Relaxed structures from a DFT study of these cases:
- a layer of atomic N on the Rh(111) surface; 5.3 N atoms/nm²
- subsurface interstitial N under the Rh(111) surface
- inward diffusion of N at the Rh(111) surface
- outward diffusion of N at the Rh(111) surface
- the transition state for diffusion of N into the Rh(111) surface

They can include metastable forms, forms that only their symmetry keeps from distorting, and reference structures, such as a clean host or a free molecule. Many lattices were held, and may come from another functional. Learned potentials proposed many of the starting structures, and made any amorphous part.

A slab (3 N and 54 Rh atoms), relaxed in rev-vdW-DF2 with the first 18 atoms held:
57
Lattice="8.0755 0 0 -4.0377 6.9936 0 0 0 24.5" pbc="T T F"
Rh 1.346 0.777 5.5
Rh 4.038 0.777 5.5
Rh 6.73 0.777 5.5
Rh 0 3.108 5.5
Rh 2.692 3.108 5.5
Rh 5.384 3.108 5.5
Rh -1.346 5.439 5.5
Rh 1.346 5.439 5.5
Rh 4.038 5.439 5.5
Rh 0 0 7.698
Rh 2.692 0 7.698
Rh 5.384 0 7.698
Rh -1.346 2.331 7.698
Rh 1.346 2.331 7.698
Rh 4.038 2.331 7.698
Rh -2.692 4.662 7.698
Rh 0 4.662 7.698
Rh 2.692 4.662 7.698
Rh 0 1.555 9.874
Rh 2.691 1.554 9.874
Rh 5.385 1.554 9.874
Rh -1.347 3.885 9.874
Rh 1.347 3.885 9.874
Rh 4.038 3.887 9.874
Rh -2.691 6.216 9.874
Rh 0 6.218 9.874
Rh 2.691 6.216 9.874
Rh 1.351 0.78 12.083
Rh 4.038 0.772 12.083
Rh 6.725 0.78 12.083
Rh 0 3.103 12.083
Rh 2.687 3.111 12.083
Rh 5.388 3.111 12.083
Rh -1.35 5.442 12.083
Rh 1.351 5.442 12.083
Rh 4.038 5.434 12.083
Rh 0 0 14.21
Rh 4.038 2.332 14.21
Rh 0 4.663 14.21
Rh 2.692 0 14.294
Rh 5.384 0 14.294
Rh -1.346 2.332 14.294
Rh 1.346 2.332 14.294
Rh -2.692 4.663 14.294
Rh 2.692 4.663 14.294
Rh 2.68 1.548 16.501
Rh 5.396 1.548 16.501
Rh 0 1.568 16.501
Rh -1.358 3.879 16.501
Rh 1.358 3.879 16.501
Rh 4.038 3.9 16.501
Rh -2.68 6.21 16.501
Rh 0 6.231 16.501
Rh 2.68 6.21 16.501
N 0 0 17.573
N 4.038 2.332 17.573
N 0 4.663 17.573

A slab (3 N and 54 Rh atoms), relaxed in rev-vdW-DF2 with the first 18 atoms held:
57
Lattice="8.0755 0 0 -4.0377 6.9936 0 0 0 24.5" pbc="T T F"
Rh 1.346 0.777 5.5
Rh 4.038 0.777 5.5
Rh 6.73 0.777 5.5
Rh 0 3.108 5.5
Rh 2.692 3.108 5.5
Rh 5.384 3.108 5.5
Rh -1.346 5.439 5.5
Rh 1.346 5.439 5.5
Rh 4.038 5.439 5.5
Rh 0 0 7.698
Rh 2.692 0 7.698
Rh 5.384 0 7.698
Rh -1.346 2.331 7.698
Rh 1.346 2.331 7.698
Rh 4.038 2.331 7.698
Rh -2.692 4.662 7.698
Rh 0 4.662 7.698
Rh 2.692 4.662 7.698
Rh 0 1.555 9.879
Rh 2.689 1.552 9.868
Rh 5.387 1.552 9.868
Rh -1.335 3.892 9.875
Rh 1.335 3.892 9.875
Rh 4.038 3.889 9.868
Rh -2.691 6.216 9.879
Rh 0 6.204 9.875
Rh 2.691 6.216 9.879
Rh 4.038 0.756 12.042
Rh 2.673 3.119 12.042
Rh 5.402 3.119 12.042
Rh 1.358 0.784 12.092
Rh 6.718 0.784 12.092
Rh 0 3.103 12.107
Rh -1.351 5.442 12.107
Rh 1.351 5.442 12.107
Rh 4.038 5.426 12.092
Rh 4.038 2.331 14.08
Rh 0 0 14.214
Rh 2.692 0.001 14.309
Rh 5.384 0.001 14.309
Rh 1.347 2.331 14.309
Rh 6.729 2.331 14.309
Rh 0 4.663 14.263
Rh 2.693 4.662 14.309
Rh 5.383 4.662 14.309
N 4.038 2.332 15.958
Rh 0 1.575 16.492
Rh -2.674 6.206 16.492
Rh 2.674 6.206 16.492
Rh -1.38 3.866 16.552
Rh 1.38 3.866 16.551
Rh 0 6.256 16.551
Rh 2.596 1.499 16.782
Rh 5.479 1.499 16.782
Rh 4.038 3.996 16.782
N 0 0 17.561
N 0 4.662 17.566

A slab (3 N and 54 Rh atoms), relaxed in rev-vdW-DF2 with the first 18 atoms held:
57
Lattice="8.0755 0 0 -4.0377 6.9936 0 0 0 24.5" pbc="T T F"
Rh 1.346 0.777 5.5
Rh 4.038 0.777 5.5
Rh 6.73 0.777 5.5
Rh 0 3.108 5.5
Rh 2.692 3.108 5.5
Rh 5.384 3.108 5.5
Rh -1.346 5.439 5.5
Rh 1.346 5.439 5.5
Rh 4.038 5.439 5.5
Rh 0 0 7.698
Rh 2.692 0 7.698
Rh 5.384 0 7.698
Rh -1.346 2.331 7.698
Rh 1.346 2.331 7.698
Rh 4.038 2.331 7.698
Rh -2.692 4.662 7.698
Rh 0 4.662 7.698
Rh 2.692 4.662 7.698
Rh 1.342 3.888 9.839
Rh 0.001 1.558 9.878
Rh 2.69 1.554 9.879
Rh 5.385 1.554 9.879
Rh -1.345 3.888 9.876
Rh 4.037 3.887 9.879
Rh -2.691 6.216 9.879
Rh -0.002 6.214 9.876
Rh 2.689 6.214 9.878
Rh 1.353 0.782 12.092
Rh 4.033 0.776 12.071
Rh 6.73 0.777 12.073
Rh 0.009 3.11 12.067
Rh 2.677 3.117 12.057
Rh 5.382 3.113 12.071
Rh -1.349 5.441 12.102
Rh 1.349 5.431 12.067
Rh 4.038 5.431 12.092
Rh 0.002 4.661 14.231
Rh -4.02 6.984 14.249
Rh 1.339 2.338 14.288
Rh -1.267 2.367 14.302
Rh 3.978 2.366 14.268
Rh -2.693 4.687 14.316
Rh 2.683 4.665 14.288
Rh 1.354 6.908 14.302
Rh -1.368 6.982 14.316
N 5.387 1.552 15.282
Rh 2.702 1.577 16.493
Rh 1.367 3.873 16.532
Rh 4.023 3.865 16.493
Rh -2.655 6.195 16.528
Rh 0.025 1.576 16.552
Rh -1.401 3.842 16.578
Rh 2.685 6.184 16.552
Rh 0.01 6.286 16.578
Rh 5.31 1.597 17.105
N -0.02 4.674 17.567
N -4.014 6.98 17.578

A slab (3 N and 54 Rh atoms), relaxed in rev-vdW-DF2 with the first 18 atoms held:
57
Lattice="8.0755 0 0 -4.0377 6.9936 0 0 0 24.5" pbc="T T F"
Rh 1.346 0.777 5.5
Rh 4.038 0.777 5.5
Rh 6.73 0.777 5.5
Rh 0 3.108 5.5
Rh 2.692 3.108 5.5
Rh 5.384 3.108 5.5
Rh -1.346 5.439 5.5
Rh 1.346 5.439 5.5
Rh 4.038 5.439 5.5
Rh 0 0 7.698
Rh 2.692 0 7.698
Rh 5.384 0 7.698
Rh -1.346 2.331 7.698
Rh 1.346 2.331 7.698
Rh 4.038 2.331 7.698
Rh -2.692 4.662 7.698
Rh 0 4.662 7.698
Rh 2.692 4.662 7.698
Rh 0.004 1.554 9.872
Rh 2.69 1.555 9.879
Rh 5.386 1.553 9.874
Rh -1.337 3.883 9.872
Rh 1.35 3.887 9.873
Rh 4.039 3.887 9.874
Rh -2.69 6.216 9.876
Rh 0.001 6.215 9.872
Rh 2.691 6.215 9.873
Rh 1.359 0.773 12.088
Rh 4.044 0.776 12.067
Rh 6.727 0.785 12.075
Rh -0.004 3.105 12.07
Rh 2.697 3.109 12.09
Rh 5.385 3.109 12.073
Rh -1.35 5.44 12.079
Rh 1.349 5.439 12.088
Rh 4.038 5.43 12.084
Rh 8.068 0.008 14.227
Rh -0.009 4.645 14.213
Rh 1.389 6.976 14.243
Rh 2.666 0.014 14.307
Rh -1.325 2.343 14.274
Rh 1.31 2.345 14.276
Rh 4.008 2.359 14.278
Rh -2.695 4.679 14.29
Rh 2.677 4.677 14.306
N 3.535 1.084 15.794
Rh -0.024 1.588 16.494
Rh 5.346 1.594 16.471
Rh -1.438 3.85 16.521
Rh 1.335 3.886 16.539
Rh 3.983 3.891 16.483
Rh -2.71 6.202 16.53
Rh -0.011 6.215 16.518
Rh 2.66 6.219 16.513
Rh 2.534 1.723 17.197
N 8.049 0.021 17.572
N -0.069 4.607 17.591

A slab (3 N and 54 Rh atoms), relaxed in rev-vdW-DF2 with the first 18 atoms held:
57
Lattice="8.0755 0 0 -4.0377 6.9936 0 0 0 24.5" pbc="T T F"
Rh 1.346 0.777 5.5
Rh 4.038 0.777 5.5
Rh 6.73 0.777 5.5
Rh 0 3.108 5.5
Rh 2.692 3.108 5.5
Rh 5.384 3.108 5.5
Rh -1.346 5.439 5.5
Rh 1.346 5.439 5.5
Rh 4.038 5.439 5.5
Rh 0 0 7.698
Rh 2.692 0 7.698
Rh 5.384 0 7.698
Rh -1.346 2.331 7.698
Rh 1.346 2.331 7.698
Rh 4.038 2.331 7.698
Rh -2.692 4.662 7.698
Rh 0 4.662 7.698
Rh 2.692 4.662 7.698
Rh -0.001 1.556 9.876
Rh 2.689 1.55 9.873
Rh 5.384 1.554 9.871
Rh -1.341 3.886 9.878
Rh 1.343 3.887 9.867
Rh 4.04 3.89 9.873
Rh -2.691 6.216 9.878
Rh 0.002 6.212 9.878
Rh 2.69 6.216 9.876
Rh 2.691 3.109 12.049
Rh 1.349 0.784 12.083
Rh 4.034 0.769 12.066
Rh 6.719 0.784 12.083
Rh -0.001 3.11 12.09
Rh 5.389 3.115 12.066
Rh -1.354 5.444 12.09
Rh 1.345 5.439 12.091
Rh 4.033 5.434 12.083
Rh 0 0 14.23
Rh 4.108 2.291 14.215
Rh -0.025 4.677 14.239
Rh -1.335 2.334 14.311
Rh 1.298 2.298 14.27
Rh -2.676 4.677 14.288
Rh 2.697 4.72 14.27
Rh -1.351 6.973 14.288
Rh 1.349 6.983 14.31
N 2.799 3.042 15.49
Rh -0.037 1.592 16.54
Rh 5.355 1.571 16.462
Rh -2.697 6.22 16.492
Rh 2.641 6.23 16.54
Rh -1.414 3.875 16.557
Rh 1.29 3.919 16.635
Rh -0.025 6.28 16.556
Rh 2.707 1.49 16.662
Rh 4.1 3.903 16.658
N 8.066 0.006 17.57
N -0.119 4.73 17.648

A slab (3 N and 54 Rh atoms), relaxed in rev-vdW-DF2 with the first 18 atoms held:
57
Lattice="8.0755 0 0 -4.0377 6.9936 0 0 0 24.5" pbc="T T F"
Rh 1.346 0.777 5.5
Rh 4.038 0.777 5.5
Rh 6.73 0.777 5.5
Rh 0 3.108 5.5
Rh 2.692 3.108 5.5
Rh 5.384 3.108 5.5
Rh -1.346 5.439 5.5
Rh 1.346 5.439 5.5
Rh 4.038 5.439 5.5
Rh 0 0 7.698
Rh 2.692 0 7.698
Rh 5.384 0 7.698
Rh -1.346 2.331 7.698
Rh 1.346 2.331 7.698
Rh 4.038 2.331 7.698
Rh -2.692 4.662 7.698
Rh 0 4.662 7.698
Rh 2.692 4.662 7.698
Rh 1.345 3.886 9.842
Rh 2.691 1.549 9.874
Rh 0.002 1.555 9.873
Rh 5.384 1.554 9.882
Rh -1.344 3.888 9.875
Rh 4.041 3.889 9.874
Rh -2.688 6.215 9.866
Rh -0.002 6.214 9.875
Rh 2.692 6.215 9.873
Rh 2.76 3.069 12.049
Rh 1.346 0.748 12.082
Rh 4.035 0.776 12.112
Rh 6.73 0.777 12.101
Rh -0.068 3.071 12.056
Rh 5.383 3.111 12.112
Rh -1.382 5.461 12.094
Rh 1.344 5.517 12.056
Rh 4.063 5.454 12.082
N 1.357 3.879 13.24
Rh 8.065 0.006 14.248
Rh 2.688 0.002 14.318
Rh 4.061 2.318 14.317
Rh 5.38 4.665 14.318
Rh 5.389 0.031 14.353
Rh 1.331 2.26 14.401
Rh 6.705 2.311 14.353
Rh -0.07 4.703 14.36
Rh 2.746 4.711 14.401
Rh 2.737 1.573 16.506
Rh 5.347 1.575 16.517
Rh 4.044 3.837 16.506
Rh -2.675 6.207 16.536
Rh -0.003 1.578 16.571
Rh -1.39 3.859 16.591
Rh 1.394 3.858 16.645
Rh 2.67 6.207 16.571
Rh 0.001 6.268 16.591
N -0.016 4.672 17.635
N -4.03 6.989 17.605

A slab (3 N and 54 Rh atoms), relaxed in rev-vdW-DF2 with the first 18 atoms held:
57
Lattice="8.0755 0 0 -4.0377 6.9936 0 0 0 24.5" pbc="T T F"
Rh 1.346 0.777 5.5
Rh 4.038 0.777 5.5
Rh 6.73 0.777 5.5
Rh 0 3.108 5.5
Rh 2.692 3.108 5.5
Rh 5.384 3.108 5.5
Rh -1.346 5.439 5.5
Rh 1.346 5.439 5.5
Rh 4.038 5.439 5.5
Rh 0 0 7.698
Rh 2.692 0 7.698
Rh 5.384 0 7.698
Rh -1.346 2.331 7.698
Rh 1.346 2.331 7.698
Rh 4.038 2.331 7.698
Rh -2.692 4.662 7.698
Rh 0 4.662 7.698
Rh 2.692 4.662 7.698
Rh 0 1.521 9.843
Rh -1.373 3.903 9.846
Rh 1.373 3.903 9.845
Rh 2.691 1.554 9.896
Rh 5.384 1.554 9.896
Rh 4.038 3.886 9.886
Rh -2.688 6.215 9.889
Rh 0 6.214 9.893
Rh 2.688 6.215 9.889
Rh 0 3.11 11.844
Rh 1.352 0.774 12.112
Rh 4.038 0.779 12.125
Rh 6.724 0.774 12.112
Rh 2.701 3.113 12.114
Rh 5.375 3.113 12.114
Rh -1.353 5.449 12.123
Rh 1.353 5.449 12.123
Rh 4.038 5.436 12.116
N 0 3.116 13.69
Rh 4.038 2.334 14.318
Rh 2.706 4.679 14.344
Rh 5.369 4.679 14.344
Rh 4.038 6.982 14.267
Rh 2.688 0.01 14.353
Rh 5.388 0.01 14.353
Rh 0 4.825 14.441
Rh 1.468 2.255 14.473
Rh 6.608 2.255 14.473
Rh 4.038 3.832 16.497
Rh 0 1.582 16.634
Rh 2.747 1.565 16.603
Rh 5.329 1.565 16.603
Rh -2.667 6.202 16.553
Rh 2.667 6.202 16.553
Rh -1.394 3.864 16.671
Rh 1.394 3.864 16.671
Rh 0 6.273 16.683
N 4.038 6.965 17.608
N 0 4.655 17.702

A slab (3 N and 54 Rh atoms), relaxed in rev-vdW-DF2 with the first 18 atoms held:
57
Lattice="8.0755 0 0 -4.0377 6.9936 0 0 0 24.5" pbc="T T F"
Rh 1.346 0.777 5.5
Rh 4.038 0.777 5.5
Rh 6.73 0.777 5.5
Rh 0 3.108 5.5
Rh 2.692 3.108 5.5
Rh 5.384 3.108 5.5
Rh -1.346 5.439 5.5
Rh 1.346 5.439 5.5
Rh 4.038 5.439 5.5
Rh 0 0 7.698
Rh 2.692 0 7.698
Rh 5.384 0 7.698
Rh -1.346 2.331 7.698
Rh 1.346 2.331 7.698
Rh 4.038 2.331 7.698
Rh -2.692 4.662 7.698
Rh 0 4.662 7.698
Rh 2.692 4.662 7.698
Rh 0 1.561 9.862
Rh 2.705 1.562 9.862
Rh 5.371 1.562 9.862
Rh -1.344 3.886 9.886
Rh 1.344 3.886 9.886
Rh 4.038 3.87 9.862
Rh -2.686 6.213 9.862
Rh 0 6.214 9.886
Rh 2.686 6.213 9.862
Rh 1.469 0.848 12.053
Rh 4.038 0.773 12.127
Rh 6.607 0.848 12.054
Rh 0 3.124 12.118
Rh 2.688 3.11 12.127
Rh 5.387 3.11 12.127
Rh 4.038 5.298 12.054
Rh -1.333 5.432 12.118
Rh 1.333 5.432 12.118
N 0 0 12.864
Rh 4.037 2.331 14.3
Rh 0 4.663 14.271
Rh -1.325 2.34 14.366
Rh 1.324 2.34 14.366
Rh -2.674 4.677 14.366
Rh 2.674 4.677 14.366
Rh -1.35 6.971 14.366
Rh 1.349 6.971 14.366
Rh 0 0 14.71
Rh 2.732 1.577 16.486
Rh 5.343 1.578 16.486
Rh 4.038 3.839 16.486
Rh -1.382 3.864 16.583
Rh 1.382 3.864 16.583
Rh 0 6.258 16.583
Rh 0 1.615 16.744
Rh -2.639 6.186 16.744
Rh 2.639 6.186 16.743
N 0 4.662 17.622
N 0 0 17.718

A slab (3 N and 54 Rh atoms), relaxed in rev-vdW-DF2 with the first 18 atoms held:
57
Lattice="8.0755 0 0 -4.0377 6.9936 0 0 0 24.5" pbc="T T F"
Rh 1.346 0.777 5.5
Rh 4.038 0.777 5.5
Rh 6.73 0.777 5.5
Rh 0 3.108 5.5
Rh 2.692 3.108 5.5
Rh 5.384 3.108 5.5
Rh -1.346 5.439 5.5
Rh 1.346 5.439 5.5
Rh 4.038 5.439 5.5
Rh 0 0 7.698
Rh 2.692 0 7.698
Rh 5.384 0 7.698
Rh -1.346 2.331 7.698
Rh 1.346 2.331 7.698
Rh 4.038 2.331 7.698
Rh -2.692 4.662 7.698
Rh 0 4.662 7.698
Rh 2.692 4.662 7.698
Rh 0 1.556 9.842
Rh 2.693 1.556 9.876
Rh 5.383 1.556 9.876
Rh -1.348 3.888 9.871
Rh 1.348 3.888 9.871
Rh 4.038 3.888 9.869
Rh -2.691 6.212 9.876
Rh 0 6.215 9.878
Rh 2.691 6.212 9.876
Rh 0 3.189 12.045
Rh 1.414 0.744 12.051
Rh 6.662 0.744 12.051
Rh 4.038 0.78 12.114
Rh 2.723 3.124 12.09
Rh 5.353 3.124 12.09
Rh -1.353 5.44 12.115
Rh 1.353 5.44 12.115
Rh 4.038 5.402 12.081
N 0 1.563 13.217
Rh 4.038 2.33 14.283
Rh -2.68 4.671 14.325
Rh 0 4.694 14.293
Rh 2.681 4.671 14.325
Rh 4.038 6.921 14.341
Rh 1.412 2.36 14.398
Rh 6.664 2.36 14.398
Rh -1.323 6.972 14.357
Rh 1.324 6.972 14.357
Rh 2.735 1.584 16.511
Rh 5.34 1.584 16.511
Rh 4.038 3.847 16.473
Rh 0 1.592 16.632
Rh -1.384 3.88 16.594
Rh 1.384 3.88 16.594
Rh -2.669 6.206 16.571
Rh 2.669 6.206 16.571
Rh 0 6.277 16.601
N 0 4.682 17.635
N 4.038 6.983 17.625

A slab (3 N and 54 Rh atoms), relaxed in rev-vdW-DF2 with the first 18 atoms held:
57
Lattice="8.0755 0 0 -4.0377 6.9936 0 0 0 24.5" pbc="T T F"
Rh 1.346 0.777 5.5
Rh 4.038 0.777 5.5
Rh 6.73 0.777 5.5
Rh 0 3.108 5.5
Rh 2.692 3.108 5.5
Rh 5.384 3.108 5.5
Rh -1.346 5.439 5.5
Rh 1.346 5.439 5.5
Rh 4.038 5.439 5.5
Rh 0 0 7.698
Rh 2.692 0 7.698
Rh 5.384 0 7.698
Rh -1.346 2.331 7.698
Rh 1.346 2.331 7.698
Rh 4.038 2.331 7.698
Rh -2.692 4.662 7.698
Rh 0 4.662 7.698
Rh 2.692 4.662 7.698
Rh -0.001 1.557 9.873
Rh 2.69 1.553 9.871
Rh 5.384 1.554 9.875
Rh -1.347 3.884 9.872
Rh 1.343 3.882 9.874
Rh 4.038 3.885 9.875
Rh -2.69 6.214 9.873
Rh -0.004 6.215 9.874
Rh 2.694 6.218 9.875
Rh 1.344 5.438 12.049
Rh 1.352 0.78 12.075
Rh 4.041 0.775 12.084
Rh 6.723 0.779 12.082
Rh 0 3.107 12.094
Rh 2.692 3.111 12.084
Rh 5.384 3.108 12.092
Rh -1.348 5.44 12.093
Rh 4.037 5.432 12.081
Rh 0 0 14.211
Rh 4.039 2.332 14.24
Rh -0.004 4.659 14.237
Rh -1.344 2.328 14.283
Rh 1.34 2.335 14.276
Rh -2.694 4.665 14.283
Rh 2.692 4.676 14.275
Rh -1.345 6.985 14.275
Rh 1.358 6.986 14.275
Rh 2.7 1.557 16.411
Rh 0.034 1.585 16.477
Rh 5.37 1.552 16.54
Rh 1.417 3.868 16.489
Rh 4.032 3.872 16.543
Rh -2.646 6.227 16.477
Rh 2.697 6.218 16.478
Rh 0.021 6.282 16.49
Rh -1.347 3.882 16.676
N 0.039 0.02 17.528
N 0.133 4.736 17.578
N 5.29 3.05 17.691

A slab (3 N and 54 Rh atoms), relaxed in rev-vdW-DF2 with the first 18 atoms held:
57
Lattice="8.0755 0 0 -4.0377 6.9936 0 0 0 24.5" pbc="T T F"
Rh 1.346 0.777 5.5
Rh 4.038 0.777 5.5
Rh 6.73 0.777 5.5
Rh 0 3.108 5.5
Rh 2.692 3.108 5.5
Rh 5.384 3.108 5.5
Rh -1.346 5.439 5.5
Rh 1.346 5.439 5.5
Rh 4.038 5.439 5.5
Rh 0 0 7.698
Rh 2.692 0 7.698
Rh 5.384 0 7.698
Rh -1.346 2.331 7.698
Rh 1.346 2.331 7.698
Rh 4.038 2.331 7.698
Rh -2.692 4.662 7.698
Rh 0 4.662 7.698
Rh 2.692 4.662 7.698
Rh 0 1.555 9.875
Rh 2.693 1.555 9.878
Rh 5.382 1.555 9.873
Rh -1.343 3.882 9.872
Rh 1.345 3.886 9.877
Rh 4.037 3.884 9.878
Rh -2.69 6.216 9.87
Rh 0.004 6.216 9.872
Rh 2.691 6.216 9.875
Rh -1.346 5.439 12.046
Rh 1.34 0.777 12.071
Rh 4.038 0.777 12.085
Rh 6.716 0.785 12.071
Rh 0 3.1 12.09
Rh 2.689 3.11 12.097
Rh 5.384 3.108 12.085
Rh 1.353 5.444 12.09
Rh 4.035 5.444 12.071
Rh 8.043 0.019 14.207
Rh 2.699 0.06 14.247
Rh 0.068 4.623 14.239
Rh 5.335 4.626 14.247
Rh 5.411 0.01 14.307
Rh 1.335 2.307 14.315
Rh 4.038 2.331 14.277
Rh 6.735 2.302 14.307
Rh 2.707 4.683 14.315
N -1.304 5.415 15.416
Rh 2.736 1.576 16.472
Rh 5.324 1.588 16.471
Rh 4.041 3.836 16.472
Rh -2.783 6.269 16.534
Rh -0.019 1.587 16.556
Rh 1.412 3.847 16.589
Rh 2.654 6.217 16.555
Rh -1.321 3.85 16.736
Rh 0.043 6.212 16.736
N 7.968 0.062 17.659
N 0.171 4.564 17.793
